Relaxed surfaces of NiGaGe (R-3m)

Miller indices refer to the conventional cell with roughly a = 4.0 Å, c = 38.9 Å. A slab's termination, or an adsorbate's site, needn't be the most stable one. Unless it was free, the lattice is the bulk crystal's, which may come from another functional.

A (0001) slab (4 Ga, 4 Ge and 4 Ni atoms), relaxed in RPBE:
12
Lattice="4.0791 0 0 -2.0396 3.5326 0 0 0 25.5816" pbc="T T F"
Ge 0 0 7.051
Ni 0 2.355 7.79
Ga 2.04 1.178 8.576
Ge 0 2.355 10.281
Ni 2.04 1.178 11.092
Ga 0 0 11.976
Ga 2.04 1.178 13.606
Ni 0 0 14.489
Ge 0 2.355 15.3
Ga 0 0 17.005
Ni 0 2.355 17.792
Ge 2.04 1.178 18.531

A (0001) slab with CO added as an adsorbate (1 C, 12 Ga, 12 Ge, 12 Ni and 1 O atoms), relaxed in RPBE with the first 24 atoms held:
38
Lattice="0 7.0653 0 -6.1187 3.5326 0 0 0 25.5816" pbc="T T F"
Ge 0 0 5.801
Ge -2.04 3.533 5.801
Ge -4.079 7.065 5.801
Ni -4.079 2.355 6.54
Ni 0 2.355 6.54
Ni -2.04 5.888 6.54
Ga -2.04 1.178 7.326
Ga -4.079 4.71 7.326
Ga 0 4.71 7.326
Ge -4.079 2.355 9.031
Ge 0 2.355 9.031
Ge -2.04 5.888 9.031
Ni -2.04 1.178 9.842
Ni -4.079 4.71 9.842
Ni 0 4.71 9.842
Ga 0 0 10.726
Ga -2.04 3.533 10.726
Ga -4.079 7.065 10.726
Ga -2.04 1.178 12.356
Ga -4.079 4.71 12.356
Ga 0 4.71 12.356
Ni 0 0 13.239
Ni -2.04 3.533 13.239
Ni -4.079 7.065 13.239
Ge -4.079 2.355 14.021
Ge 0 2.355 13.996
Ge -2.039 5.888 14.021
Ga 0 0.135 15.722
Ga -1.923 3.465 15.722
Ga -4.195 6.998 15.722
Ni -4.079 2.356 16.491
Ni -2.039 5.888 16.492
Ni 0 2.355 17.073
Ge -3.954 4.639 17.233
Ge 0 4.854 17.233
Ge -2.164 8.171 17.234
C -6.117 5.887 18.845
O -6.116 5.886 20.006

A (0001) slab (12 Ga, 12 Ge and 12 Ni atoms), relaxed in RPBE with the first 24 atoms held:
36
Lattice="0 7.0653 0 -6.1187 3.5326 0 0 0 25.5816" pbc="T T F"
Ge 0 0 5.801
Ge -2.04 3.533 5.801
Ge -4.079 7.065 5.801
Ni -4.079 2.355 6.54
Ni 0 2.355 6.54
Ni -2.04 5.888 6.54
Ga -2.04 1.178 7.326
Ga -4.079 4.71 7.326
Ga 0 4.71 7.326
Ge -4.079 2.355 9.031
Ge 0 2.355 9.031
Ge -2.04 5.888 9.031
Ni -2.04 1.178 9.842
Ni -4.079 4.71 9.842
Ni 0 4.71 9.842
Ga 0 0 10.726
Ga -2.04 3.533 10.726
Ga -4.079 7.065 10.726
Ga -2.04 1.178 12.356
Ga -4.079 4.71 12.356
Ga 0 4.71 12.356
Ni 0 0 13.239
Ni -2.04 3.533 13.239
Ni -4.079 7.065 13.239
Ge -4.079 2.355 14.043
Ge 0 2.355 14.044
Ge -2.039 5.888 14.043
Ga 0 0 15.748
Ga -2.04 3.533 15.748
Ga -4.079 7.066 15.748
Ni -4.079 2.356 16.542
Ni 0 2.355 16.542
Ni -2.039 5.888 16.542
Ge -2.039 1.178 17.268
Ge -4.079 4.711 17.267
Ge 0 4.71 17.267
